Relaxed surfaces of YCu3V4O12 (Im-3)

Miller indices refer to the conventional cell with roughly a = 7.2 Å. A slab's termination, or an adsorbate's site, needn't be the most stable one. Unless it was free, the lattice is the bulk crystal's, which may come from another functional.

A (211) slab (9 Cu, 36 O, 12 V and 3 Y atoms, net moment 6 μB), relaxed in RPBE with the first 28 atoms held:
60
Lattice="6.4171 0 0 0 10.4791 0 0 0 25.2805" pbc="T T F"
O 4.378 6.782 10.675
Cu 0 0 10.888
V 3.209 0 10.888
Y 0 5.24 10.888
V 3.209 5.24 10.888
O 2.039 3.697 11.1
O 5.938 2.742 11.227
O 1.66 0.955 11.58
O 2.618 8.937 11.919
O 2.039 6.195 12.117
O 4.378 4.653 12.33
V 1.07 2.62 12.4
Cu 4.278 2.62 12.4
V 1.07 7.859 12.4
Cu 4.278 7.859 12.4
O 4.178 0.587 12.471
O 0.1 9.524 12.683
O 5.938 6.782 12.881
O 0.479 4.284 13.22
O 2.618 2.498 13.574
O 0.1 1.542 13.7
Y 2.139 0 13.913
V 5.348 0 13.913
Cu 2.139 5.24 13.913
V 5.348 5.24 13.913
O 4.178 8.937 14.125
O 1.66 7.982 14.252
O 3.799 6.195 14.605
O 2.135 0.353 6.715
O 6.255 9.251 7.442
V 0.896 0.042 7.859
Y 4.083 10.372 7.874
O 5.947 1.257 8.029
O 3.903 7.969 8.132
Cu 2.106 7.537 8.845
O 0.572 3.413 8.901
O 2.01 9.927 9.159
Cu 2.224 2.612 9.274
V 5.507 2.74 9.44
V 5.076 7.895 9.443
O 3.795 1.517 9.499
O 2.343 5.664 9.477
O 4.629 4.259 9.596
O 0.32 7.279 9.706
O 4.865 9.623 10.036
O 5.006 3.585 15.066
O 3.87 0.859 15.25
V 3.524 2.629 15.158
O 6.342 5.814 15.207
V 3.426 7.808 15.354
O 0.11 9.809 15.372
Cu 0.053 7.702 15.477
Cu 6.388 2.64 16.027
O 2.48 3.31 16.204
O 4.69 7.751 16.48
O 2.373 9.185 16.826
O 0.87 1.309 17.022
V 0.763 10.108 17.041
Cu 4.164 9.42 17.64
O 5.99 9.621 18.149

A (211) slab (9 Cu, 36 O, 12 V and 3 Y atoms, net moment 6 μB), relaxed in RPBE with the first 43 atoms held:
60
Lattice="6.4171 0 0 0 10.4791 0 0 0 25.2805" pbc="T T F"
O 2.135 0.353 5.465
O 6.255 9.251 6.192
V 0.896 0.042 6.609
Y 4.083 10.372 6.624
O 5.947 1.257 6.779
O 3.903 7.969 6.882
Cu 2.106 7.537 7.595
O 0.572 3.413 7.651
O 2.01 9.927 7.909
Cu 2.224 2.612 8.024
O 3.795 1.517 8.249
V 5.507 2.74 8.19
O 2.343 5.664 8.227
V 5.076 7.895 8.193
O 4.629 4.259 8.346
O 0.32 7.279 8.456
O 4.865 9.623 8.786
O 4.378 6.782 9.425
Cu 0 0 9.638
V 3.209 0 9.638
Y 0 5.24 9.638
V 3.209 5.24 9.638
O 2.039 3.697 9.85
O 5.938 2.742 9.977
O 1.66 0.955 10.33
O 2.618 8.937 10.669
O 2.039 6.195 10.867
O 4.378 4.653 11.08
O 4.178 0.587 11.221
V 1.07 2.62 11.15
Cu 4.278 2.62 11.15
V 1.07 7.859 11.15
Cu 4.278 7.859 11.15
O 0.1 9.524 11.433
O 5.938 6.782 11.631
O 0.479 4.284 11.97
O 2.618 2.498 12.324
O 0.1 1.542 12.45
Y 2.139 0 12.663
V 5.348 0 12.663
Cu 2.139 5.24 12.663
V 5.348 5.24 12.663
O 4.178 8.937 12.875
O 1.645 8.034 12.968
O 3.642 6.167 13.33
O 5.002 3.586 13.829
V 3.524 2.621 13.913
O 3.875 0.852 13.994
O 6.261 5.85 13.982
V 3.395 7.798 14.081
O 0.092 9.806 14.129
Cu 0.034 7.73 14.216
Cu 6.36 2.63 14.807
O 2.487 3.259 14.988
O 4.645 7.719 15.213
O 2.359 9.165 15.554
O 0.836 1.291 15.797
V 0.745 10.089 15.798
Cu 4.144 9.388 16.384
O 5.97 9.578 16.892

A (211) slab (9 Cu, 36 O, 12 V and 3 Y atoms, net moment 6 μB), relaxed in RPBE with the first 38 atoms held:
60
Lattice="6.4171 0 0 0 10.4791 0 0 0 25.2805" pbc="T T F"
O 5.99 9.621 5.882
Cu 4.164 9.42 6.391
O 0.87 1.309 7.008
V 0.763 10.108 6.99
O 2.373 9.185 7.204
O 4.69 7.751 7.551
O 2.48 3.31 7.827
Cu 6.388 2.64 8.004
Cu 0.053 7.702 8.553
V 3.426 7.808 8.676
O 0.11 9.809 8.658
O 3.87 0.859 8.781
O 6.342 5.814 8.824
V 3.524 2.629 8.872
O 5.006 3.585 8.964
O 3.799 6.195 9.425
O 1.66 7.982 9.779
O 4.178 8.937 9.905
Y 2.139 0 10.118
V 5.348 0 10.118
Cu 2.139 5.24 10.118
V 5.348 5.24 10.118
O 0.1 1.542 10.33
O 2.618 2.498 10.457
O 0.479 4.284 10.81
O 5.938 6.782 11.149
O 0.1 9.524 11.347
O 4.178 0.587 11.56
V 1.07 2.62 11.63
Cu 4.278 2.62 11.63
V 1.07 7.859 11.63
Cu 4.278 7.859 11.63
O 4.378 4.653 11.701
O 2.039 6.195 11.914
O 2.618 8.937 12.111
O 1.66 0.955 12.45
O 5.938 2.742 12.804
O 2.039 3.697 12.93
Y 6.369 5.217 13.003
V 3.171 0.056 13.09
V 3.068 5.211 13.211
Cu 0.084 10.477 13.172
O 4.36 6.778 13.344
O 4.882 9.65 13.955
O 0.33 7.365 14.172
O 4.572 4.231 14.441
O 3.75 1.497 14.503
V 5.081 7.919 14.485
V 5.502 2.757 14.594
O 2.296 5.73 14.616
Cu 2.19 2.573 14.818
O 1.992 9.864 14.894
O 0.559 3.437 15.136
Cu 2.116 7.661 15.089
O 3.988 7.992 15.857
O 5.922 1.272 15.965
Y 4.094 10.366 16.138
V 0.906 0.079 16.188
O 6.283 9.321 16.686
O 2.167 0.428 17.294

A (211) slab with H added as an adsorbate (9 Cu, 1 H, 36 O, 12 V and 3 Y atoms, net moment 7 μB), relaxed in RPBE with the first 43 atoms held:
61
Lattice="6.4171 0 0 0 10.4791 0 0 0 25.2805" pbc="T T F"
O 2.135 0.353 5.465
O 6.255 9.251 6.192
V 0.896 0.042 6.609
Y 4.083 10.372 6.624
O 5.947 1.257 6.779
O 3.903 7.969 6.882
Cu 2.106 7.537 7.595
O 0.572 3.413 7.651
O 2.01 9.927 7.909
Cu 2.224 2.612 8.024
O 3.795 1.517 8.249
V 5.507 2.74 8.19
O 2.343 5.664 8.227
V 5.076 7.895 8.193
O 4.629 4.259 8.346
O 0.32 7.279 8.456
O 4.865 9.623 8.786
O 4.378 6.782 9.425
Cu 0 0 9.638
V 3.209 0 9.638
Y 0 5.24 9.638
V 3.209 5.24 9.638
O 2.039 3.697 9.85
O 5.938 2.742 9.977
O 1.66 0.955 10.33
O 2.618 8.937 10.669
O 2.039 6.195 10.867
O 4.378 4.653 11.08
O 4.178 0.587 11.221
V 1.07 2.62 11.15
Cu 4.278 2.62 11.15
V 1.07 7.859 11.15
Cu 4.278 7.859 11.15
O 0.1 9.524 11.433
O 5.938 6.782 11.631
O 0.479 4.284 11.97
O 2.618 2.498 12.324
O 0.1 1.542 12.45
Y 2.139 0 12.663
V 5.348 0 12.663
Cu 2.139 5.24 12.663
V 5.348 5.24 12.663
O 4.178 8.937 12.875
O 1.68 8.101 13.027
O 3.679 5.995 13.426
V 3.254 7.673 13.82
V 3.496 2.587 13.945
O 4.922 3.71 13.882
O 3.84 0.815 13.974
O 6.24 6.149 14.296
O 0.096 9.975 14.294
Cu 6.388 8.047 14.41
O 2.436 3.027 15.071
H 5.94 5.744 15.126
Cu 5.876 2.763 15.153
O 3.164 7.98 15.422
V 0.004 10.394 16.189
O 0.162 1.615 16.352
Cu 3.146 9.578 16.833
O 4.972 9.815 16.84
O 1.309 9.638 16.968

A (211) slab with H added as an adsorbate (9 Cu, 1 H, 36 O, 12 V and 3 Y atoms, net moment 7 μB), relaxed in RPBE with the first 38 atoms held:
61
Lattice="6.4171 0 0 0 10.4791 0 0 0 25.2805" pbc="T T F"
O 5.99 9.621 5.882
Cu 4.164 9.42 6.391
O 0.87 1.309 7.008
V 0.763 10.108 6.99
O 2.373 9.185 7.204
O 4.69 7.751 7.551
O 2.48 3.31 7.827
Cu 6.388 2.64 8.004
Cu 0.053 7.702 8.553
V 3.426 7.808 8.676
O 0.11 9.809 8.658
O 3.87 0.859 8.781
O 6.342 5.814 8.824
V 3.524 2.629 8.872
O 5.006 3.585 8.964
O 3.799 6.195 9.425
O 1.66 7.982 9.779
O 4.178 8.937 9.905
Y 2.139 0 10.118
V 5.348 0 10.118
Cu 2.139 5.24 10.118
V 5.348 5.24 10.118
O 0.1 1.542 10.33
O 2.618 2.498 10.457
O 0.479 4.284 10.81
O 5.938 6.782 11.149
O 0.1 9.524 11.347
O 4.178 0.587 11.56
V 1.07 2.62 11.63
Cu 4.278 2.62 11.63
V 1.07 7.859 11.63
Cu 4.278 7.859 11.63
O 4.378 4.653 11.701
O 2.039 6.195 11.914
O 2.618 8.937 12.111
O 1.66 0.955 12.45
O 5.938 2.742 12.804
O 2.039 3.697 12.93
V 3.164 10.47 12.948
Y 0.038 5.31 12.953
V 3.162 5.158 13.11
Cu 0.21 10.149 13.243
O 4.237 6.826 13.465
O 0.336 7.634 13.588
V 5.168 8.049 14.35
O 4.008 9.526 14.331
O 4.699 4.438 14.439
V 5.355 2.821 14.536
O 1.775 5.58 14.754
O 4.078 1.675 15.073
O 0.184 10.212 15.163
H 1.725 4.773 15.3
Cu 2.183 2.21 15.375
O 0.373 2.859 15.431
Cu 1.927 7.123 15.851
O 5.108 7.838 16.003
Y 4.148 10.075 16.494
V 0.963 10.048 16.721
O 2.143 8.704 16.775
O 2.185 0.791 16.958
O 5.996 10.126 17.759

A (211) slab with H added as an adsorbate (9 Cu, 1 H, 36 O, 12 V and 3 Y atoms, net moment 5 μB), relaxed in RPBE with the first 38 atoms held:
61
Lattice="6.4171 0 0 0 10.4791 0 0 0 25.2805" pbc="T T F"
O 5.99 9.621 5.882
Cu 4.164 9.42 6.391
O 0.87 1.309 7.008
V 0.763 10.108 6.99
O 2.373 9.185 7.204
O 4.69 7.751 7.551
O 2.48 3.31 7.827
Cu 6.388 2.64 8.004
Cu 0.053 7.702 8.553
V 3.426 7.808 8.676
O 0.11 9.809 8.658
O 3.87 0.859 8.781
O 6.342 5.814 8.824
V 3.524 2.629 8.872
O 5.006 3.585 8.964
O 3.799 6.195 9.425
O 1.66 7.982 9.779
O 4.178 8.937 9.905
Y 2.139 0 10.118
V 5.348 0 10.118
Cu 2.139 5.24 10.118
V 5.348 5.24 10.118
O 0.1 1.542 10.33
O 2.618 2.498 10.457
O 0.479 4.284 10.81
O 5.938 6.782 11.149
O 0.1 9.524 11.347
O 4.178 0.587 11.56
V 1.07 2.62 11.63
Cu 4.278 2.62 11.63
V 1.07 7.859 11.63
Cu 4.278 7.859 11.63
O 4.378 4.653 11.701
O 2.039 6.195 11.914
O 2.618 8.937 12.111
O 1.66 0.955 12.45
O 5.938 2.742 12.804
O 2.039 3.697 12.93
Y 0.007 5.234 12.917
V 3.179 0.034 13.056
Cu 0.093 0.117 13.187
V 3.08 5.191 13.266
O 4.36 6.813 13.397
O 0.482 7.541 13.632
O 4.959 9.724 13.964
V 5.337 7.984 14.259
O 4.544 4.3 14.416
O 3.057 0.878 14.617
O 2.262 5.76 14.644
V 5.595 2.933 14.686
Cu 1.916 2.316 14.957
O 0.622 3.648 15.215
O 2.284 8.985 15.691
O 5.191 1.768 15.855
O 5.157 7.889 15.913
Cu 2.075 6.986 16.044
Y 4.495 10.204 16.337
V 1.668 9.245 17.254
O 0.117 9.942 17.326
H 1.688 7.489 17.601
O 2.971 10.065 17.987

A (211) slab with OH added as an adsorbate (9 Cu, 1 H, 37 O, 12 V and 3 Y atoms, net moment 5 μB), relaxed in RPBE with the first 38 atoms held:
62
Lattice="6.4171 0 0 0 10.4791 0 0 0 25.2805" pbc="T T F"
O 5.99 9.621 5.882
Cu 4.164 9.42 6.391
O 0.87 1.309 7.008
V 0.763 10.108 6.99
O 2.373 9.185 7.204
O 4.69 7.751 7.551
O 2.48 3.31 7.827
Cu 6.388 2.64 8.004
Cu 0.053 7.702 8.553
V 3.426 7.808 8.676
O 0.11 9.809 8.658
O 3.87 0.859 8.781
O 6.342 5.814 8.824
V 3.524 2.629 8.872
O 5.006 3.585 8.964
O 3.799 6.195 9.425
O 1.66 7.982 9.779
O 4.178 8.937 9.905
Y 2.139 0 10.118
V 5.348 0 10.118
Cu 2.139 5.24 10.118
V 5.348 5.24 10.118
O 0.1 1.542 10.33
O 2.618 2.498 10.457
O 0.479 4.284 10.81
O 5.938 6.782 11.149
O 0.1 9.524 11.347
O 4.178 0.587 11.56
V 1.07 2.62 11.63
Cu 4.278 2.62 11.63
V 1.07 7.859 11.63
Cu 4.278 7.859 11.63
O 4.378 4.653 11.701
O 2.039 6.195 11.914
O 2.618 8.937 12.111
O 1.66 0.955 12.45
O 5.938 2.742 12.804
O 2.039 3.697 12.93
V 3.211 0.065 13.001
Y 6.388 5.173 12.954
Cu 0.082 10.393 13.208
V 3.099 5.178 13.314
O 4.415 6.693 13.37
O 0.377 7.843 13.582
O 3.482 1.357 14.35
O 4.235 9.415 14.342
O 4.41 4.221 14.371
V 5.206 7.897 14.398
O 2.122 5.869 14.561
V 5.467 2.796 14.72
Cu 2.087 2.645 14.763
O 6.29 0.78 14.999
O 0.466 3.575 15.179
Cu 1.885 7.521 15.38
O 5.347 7.373 15.925
O 1.884 9.275 16.063
Y 3.897 0.249 16.292
V 0.733 0.09 16.452
O 4.7 2.381 16.511
H 4.297 3.134 16.969
O 1.886 1.194 17.062
O 5.806 10.172 17.427

A (211) slab (9 Cu, 36 O, 12 V and 3 Y atoms, net moment 6 μB), relaxed in RPBE with the first 38 atoms held:
60
Lattice="6.4171 0 0 0 10.4791 0 0 0 25.2805" pbc="T T F"
O 5.99 9.621 5.882
Cu 4.164 9.42 6.391
O 0.87 1.309 7.008
V 0.763 10.108 6.99
O 2.373 9.185 7.204
O 4.69 7.751 7.551
O 2.48 3.31 7.827
Cu 6.388 2.64 8.004
Cu 0.053 7.702 8.553
V 3.426 7.808 8.676
O 0.11 9.809 8.658
O 3.87 0.859 8.781
O 6.342 5.814 8.824
V 3.524 2.629 8.872
O 5.006 3.585 8.964
O 3.799 6.195 9.425
O 1.66 7.982 9.779
O 4.178 8.937 9.905
Y 2.139 0 10.118
V 5.348 0 10.118
Cu 2.139 5.24 10.118
V 5.348 5.24 10.118
O 0.1 1.542 10.33
O 2.618 2.498 10.457
O 0.479 4.284 10.81
O 5.938 6.782 11.149
O 0.1 9.524 11.347
O 4.178 0.587 11.56
V 1.07 2.62 11.63
Cu 4.278 2.62 11.63
V 1.07 7.859 11.63
Cu 4.278 7.859 11.63
O 4.378 4.653 11.701
O 2.039 6.195 11.914
O 2.618 8.937 12.111
O 1.66 0.955 12.45
O 5.938 2.742 12.804
O 2.039 3.697 12.93
Y 6.372 5.306 12.934
V 3.166 10.468 12.949
V 3.039 5.207 13.215
Cu 0.22 10.149 13.234
O 4.32 6.836 13.41
O 0.388 7.6 13.611
V 5.219 8.048 14.338
O 4.031 9.518 14.312
V 5.363 2.812 14.543
O 4.765 4.446 14.461
O 2.162 5.671 14.637
O 4.073 1.672 15.074
O 0.186 10.136 15.152
Cu 2.202 2.267 15.386
O 0.363 2.79 15.443
Cu 2.105 7.07 15.81
O 5.094 7.805 15.983
Y 4.16 10.067 16.475
V 0.974 9.999 16.713
O 2.153 8.656 16.772
O 2.181 0.751 16.93
O 6.002 10.092 17.745

A (211) slab (12 Cu, 48 O, 16 V and 4 Y atoms, net moment 8 μB), relaxed in r2SCAN with the first 32 atoms held:
80
Lattice="6.3128 0 0 0 10.3087 0 0 0 28.0666" pbc="T T F"
O 2.595 8.779 11.836
O 2.007 6.083 12.045
O 4.306 4.554 12.235
V 1.052 2.577 12.303
Cu 4.209 2.577 12.303
V 1.052 7.732 12.303
Cu 4.209 7.732 12.303
O 4.112 0.6 12.372
O 0.097 9.38 12.562
O 5.822 6.684 12.771
O 0.49 4.225 13.118
O 2.595 2.458 13.445
O 0.097 1.529 13.602
Y 2.104 0 13.791
V 5.261 0 13.791
Cu 2.104 5.154 13.791
V 5.261 5.154 13.791
O 4.112 8.779 13.981
O 1.614 7.85 14.138
O 3.718 6.083 14.465
O 4.699 3.625 14.812
O 4.112 0.929 15.021
O 0.097 9.708 15.211
Cu 0 2.577 15.279
V 3.156 2.577 15.279
O 6.216 5.755 15.348
Cu 0 7.732 15.279
V 3.156 7.732 15.279
O 2.201 4.225 15.538
O 1.614 1.529 15.747
O 2.595 9.38 16.094
O 4.699 7.613 16.421
O 1.933 0.292 6.843
O 6.073 8.96 7.82
Y 3.9 10.162 7.915
V 0.777 0.027 8.041
O 5.714 1.23 8.017
O 3.766 7.885 8.248
O 0.467 3.379 8.866
Cu 2.078 7.612 9.187
O 1.997 9.685 9.238
Cu 2.043 2.524 9.256
V 5.32 2.666 9.378
O 2.095 5.688 9.444
V 5.116 7.868 9.4
O 3.599 1.497 9.49
O 4.407 4.138 9.556
O 4.739 9.54 10.075
O 0.439 7.449 10.244
O 4.349 6.658 10.604
V 3.109 5.146 10.702
Cu 6.306 0.054 10.799
V 3.095 0.028 10.865
Y 0.05 5.182 10.908
O 1.953 3.632 11.04
O 5.763 2.559 11.11
O 1.571 0.934 11.459
Y 4.133 5.199 16.649
O 2.246 6.633 16.602
Cu 4.16 10.286 16.757
O 0.043 3.555 16.94
V 0.99 5.289 16.853
V 1.174 0.047 16.979
O 3.846 2.824 17.235
O 5.756 0.852 17.414
O 0.542 8.667 17.929
V 5.436 2.47 17.958
O 6.04 5.924 17.973
V 5.22 7.912 18.151
O 1.912 0.818 18.271
O 2.321 4.579 18.266
Cu 2.164 2.647 18.389
Cu 2.138 7.838 18.381
O 4.262 9.24 18.404
O 3.626 6.862 19.025
O 5.789 2.904 19.505
V 2.79 5.454 19.789
Cu 5.931 4.755 20.308
O 4.027 4.694 20.599
O 1.319 5.544 20.609

A (110) slab (6 Cu, 24 O, 8 V and 2 Y atoms, net moment 4 μB), relaxed in r2SCAN with the first 16 atoms held:
40
Lattice="6.3128 0 0 -2.1043 5.9517 0 0 0 25.0082" pbc="T T F"
O 1.614 3.323 11.037
V 1.052 1.488 11.156
Cu 4.209 1.488 11.156
Cu 0 4.464 11.156
V 3.156 4.464 11.156
O -1.614 5.605 11.275
O -0.49 1.956 12.204
O 2.201 5.762 12.204
O 2.007 1.23 12.804
O 3.718 3.649 12.804
O -0.097 4.532 13.133
Y 0 0 13.733
V 3.156 0 13.733
V -1.052 2.976 13.733
Cu 2.104 2.976 13.733
O 4.306 1.419 14.334
O 1.757 0.648 7.712
O 4.183 4.08 7.712
O 4.205 1.49 8.021
O 0.481 4.124 8.265
Cu -2.046 5.91 8.468
V 3.123 0.03 8.578
V 5.221 2.997 8.578
Y 2.249 2.874 8.686
O 0.199 1.755 9.422
O 2.62 5.18 9.422
O 2.659 0.929 10.117
O 4.219 3.135 10.117
O 0.524 2.286 14.646
O 2.228 4.696 14.646
O 2.031 0.177 15.278
O 4.718 3.978 15.278
O 5.9 0.292 16.288
Cu 4.287 1.432 16.318
V 0.999 1.671 16.283
V 2.965 4.453 16.283
Cu -0.038 4.491 16.36
O 2.716 2.543 16.5
O 0.094 2.725 17.216
O 1.671 4.955 17.216

A (111) slab (15 Cu, 60 O, 20 V and 5 Y atoms, net moment 10 μB), relaxed in r2SCAN with the first 36 atoms held:
100
Lattice="10.3087 0 0 5.1543 8.9276 0 0 0 26.0153" pbc="T T F"
O 7.85 0.347 11.465
O 1.529 1.956 11.465
O 6.083 6.625 11.465
O 10.909 4.532 11.859
O 8.779 6.141 11.859
O 11.238 7.181 11.859
Y 0 0 11.956
Cu 5.154 0 11.956
Cu 2.577 4.464 11.956
Cu 7.732 4.464 11.956
O 4.225 1.746 12.053
O 6.684 2.786 12.053
O 4.554 4.395 12.053
O 9.38 2.302 12.446
O 13.934 6.972 12.446
O 7.613 8.581 12.446
V 2.577 1.488 13.008
V 7.732 1.488 13.008
V 5.154 5.952 13.008
V 10.309 5.952 13.008
O 6.083 0.674 13.569
O 2.696 3.323 13.569
O 6.684 4.932 13.569
O 8.779 0.19 13.963
O 0.929 1.23 13.963
O 5.755 7.508 13.963
Y 5.154 2.976 14.06
Cu 10.309 2.976 14.06
Cu 7.732 7.44 14.06
Cu 12.886 7.44 14.06
O 9.38 4.722 14.157
O 11.838 5.762 14.157
O 9.708 7.371 14.157
O 3.625 1.02 14.55
O 7.613 2.629 14.55
O 4.225 5.278 14.55
O 5.2 0.985 7.339
O 3.429 4.234 7.429
O 13.776 8.85 7.532
O 7.283 3.987 7.6
Cu 12.67 7.374 7.621
O 6.106 8.731 7.552
Cu 7.82 8.152 7.803
Y 5.163 3.037 7.892
O 11.699 5.817 7.925
O 9.566 7.546 7.94
V 9.928 0.022 8.572
V 12.628 4.599 8.692
V 10.29 8.89 8.716
V 7.479 4.628 9.125
O 11.281 3.675 9.285
O 7.885 6.306 9.265
O 11.733 7.992 9.353
O 9.703 1.457 9.684
O 5.917 1.752 9.693
O 3.65 2.932 9.654
O 5.833 4.391 9.711
Cu 2.623 1.372 9.768
Cu 7.777 1.534 9.817
Cu 4.923 6.013 9.856
Y 10.258 6.129 9.891
O 14.546 7.755 9.865
O 6.744 8.721 10.035
O 8.724 3.981 10.189
O 12.915 5.579 10.237
O 9.379 8.308 10.363
V 5.059 2.916 10.94
V 10.396 2.952 10.867
V 7.647 7.496 10.946
V 12.876 7.514 10.924
V 5.097 0.035 15.042
V 7.763 4.485 15.164
V 2.643 4.572 15.175
V 15.425 8.891 15.168
O 11.878 7.963 15.638
O 11.284 3.558 15.668
O 7.788 6.401 15.746
O 5.76 1.61 15.98
O 9.593 1.457 16.241
Cu 2.52 1.617 16.215
Cu 7.68 1.559 16.152
O 3.618 3.164 16.169
Y 10.468 6.049 16.15
O 6.141 4.218 16.316
Cu 5.161 5.876 16.339
O 1.513 0.044 16.404
O 14.544 7.512 16.472
O 12.669 5.561 16.561
O 9.021 4.305 16.831
O 9.496 8.21 16.764
V 10.178 2.974 16.933
V 7.775 7.708 16.96
V 12.847 7.75 17.137
V 5.128 2.86 17.16
O 7.696 0.412 17.712
O 11.55 7.142 18.139
O 10.953 2.876 18.319
Cu 5.633 0.049 18.351
O 7.5 7.161 18.423
O 5.152 1.882 18.522

A (100) slab (9 Cu, 36 O, 12 V and 3 Y atoms, net moment 6 μB), relaxed in r2SCAN with the first 20 atoms held:
60
Lattice="7.2893 0 0 0 7.2893 0 0 0 24.9203" pbc="T T F"
O 1.482 3.645 11.295
O 5.808 3.645 11.295
O 0 1.314 11.463
O 0 5.976 11.463
V 1.822 1.822 11.803
V 5.467 1.822 11.803
V 1.822 5.467 11.803
V 5.467 5.467 11.803
O 3.645 2.331 12.144
O 3.645 4.958 12.144
O 2.163 0 12.312
O 5.126 0 12.312
Y 0 0 13.626
Cu 3.645 0 13.626
O 1.314 2.163 13.626
O 5.976 2.163 13.626
Cu 0 3.645 13.626
Cu 3.645 3.645 13.626
O 1.314 5.126 13.626
O 5.976 5.126 13.626
O 5.234 7.161 7.615
O 2.045 7.203 7.65
O 3.639 2.119 7.822
O 3.587 5.001 7.897
V 5.411 1.731 8.194
V 1.83 1.774 8.237
V 1.936 5.615 8.264
V 5.479 5.586 8.26
O 7.275 1.427 8.391
O 5.727 3.638 8.523
O 1.534 3.622 8.565
O 0.016 5.798 8.557
Y 3.665 3.63 9.864
Cu 7.282 3.667 9.886
Cu 0.005 7.284 9.927
Cu 3.657 0.026 10.021
O 2.323 1.454 9.958
O 4.97 1.466 9.957
O 4.961 5.838 9.983
O 2.337 5.87 9.978
O 2.159 0.001 14.886
O 5.101 0.002 14.953
O 3.66 2.32 15.066
O 3.661 4.972 15.066
V 1.899 1.788 15.437
V 1.895 5.5 15.434
V 5.485 1.732 15.59
V 5.483 5.561 15.591
O 7.261 1.336 15.763
O 7.259 5.955 15.763
O 1.672 3.644 16.08
O 5.652 3.646 16.07
Cu 0.017 3.645 16.845
Y 3.658 3.647 17.047
Cu 0.785 7.289 17.045
O 2.276 1.423 17.213
O 4.865 1.528 17.232
O 4.863 5.761 17.235
O 2.274 5.869 17.211
Cu 3.647 0 17.351

A (310) slab (15 Cu, 60 O, 20 V and 5 Y atoms, net moment 10 μB), relaxed in r2SCAN with the first 40 atoms held:
100
Lattice="7.2893 0 0 -3.6447 11.5255 0 0 0 27.4157" pbc="T T F"
O 1.482 3.551 11.523
O 5.808 3.551 11.523
O 3.645 7.584 11.482
O 0 11.363 11.67
V 1.822 0 12.26
V 5.467 0 12.26
Cu 0 5.763 12.26
Cu 3.645 5.763 12.26
O 0 0.162 12.85
O 3.645 3.942 13.038
O -1.482 7.974 12.997
O 1.482 7.974 12.997
O 2.331 1.621 13.16
O 4.958 1.621 13.16
V 1.822 3.458 13.413
V 5.467 3.458 13.413
Cu 0 9.22 13.413
Y 3.645 9.22 13.413
O -1.314 5.294 13.666
O 1.314 5.294 13.666
O 0 2.974 13.788
O -1.482 10.467 13.828
O 1.482 10.467 13.828
O 3.645 6.753 13.975
Cu 0 1.153 14.565
Cu 3.645 1.153 14.565
V -1.822 6.915 14.565
V 1.822 6.915 14.565
O 0 7.078 15.155
O 2.163 3.364 15.302
O 5.126 3.364 15.302
O 3.645 10.857 15.343
O -2.331 8.536 15.465
O 2.331 8.536 15.465
Y 0 4.61 15.718
Cu 3.645 4.61 15.718
V -1.822 10.373 15.718
V 1.822 10.373 15.718
O 2.331 0.684 15.971
O 4.958 0.684 15.971
Cu 3.645 3.16 8.075
O 0 1.249 8.193
Cu 0 3.083 8.413
O 2.153 5.716 8.466
O 5.137 5.716 8.466
O -2.08 10.756 8.473
O 2.08 10.756 8.473
O 1.943 2.915 8.692
O 5.347 2.915 8.692
Cu 3.645 6.923 8.744
Cu 3.645 9.639 8.816
V 1.725 0.84 8.899
V 5.565 0.84 8.899
O 3.645 0.807 9.142
Y 0 6.95 9.071
O 0 4.694 9.328
O -2.212 8.161 9.25
O 2.212 8.161 9.25
V 1.861 4.732 9.86
V 5.428 4.732 9.86
Cu 0 10.451 9.881
O 3.645 4.627 10.514
O 0 8.637 10.548
O 1.449 1.053 10.664
O 5.841 1.053 10.664
O -1.323 6.279 10.884
O 1.323 6.279 10.884
Cu 0 2.337 11.136
V -1.908 8.196 11.052
V 1.908 8.196 11.052
Y 3.645 2.31 11.238
O -2.291 9.887 11.433
O 2.291 9.887 11.433
O 2.202 5.876 16.144
O 5.087 5.876 16.144
O 0 2.243 16.331
O 0 9.847 16.287
Cu 0 8.003 16.934
Cu 3.645 8.099 16.887
V 1.816 2.383 17.06
V 5.474 2.383 17.06
O 3.645 2.438 17.407
O -2.164 10.396 17.721
O 2.164 10.396 17.721
Y 3.645 0.109 17.839
O 1.442 4.012 17.77
O 5.848 4.012 17.77
O 0 6.209 17.764
V 1.908 5.764 17.919
V 5.381 5.764 17.919
Cu 0 0.16 18.107
O -2.115 7.705 18.284
O 2.115 7.705 18.284
O 1.546 1.312 18.394
O 5.744 1.312 18.394
O 3.645 5.54 18.421
V -1.942 9.243 19.093
V 1.942 9.243 19.093
O 0 9.64 19.332
O 3.645 9.449 19.806
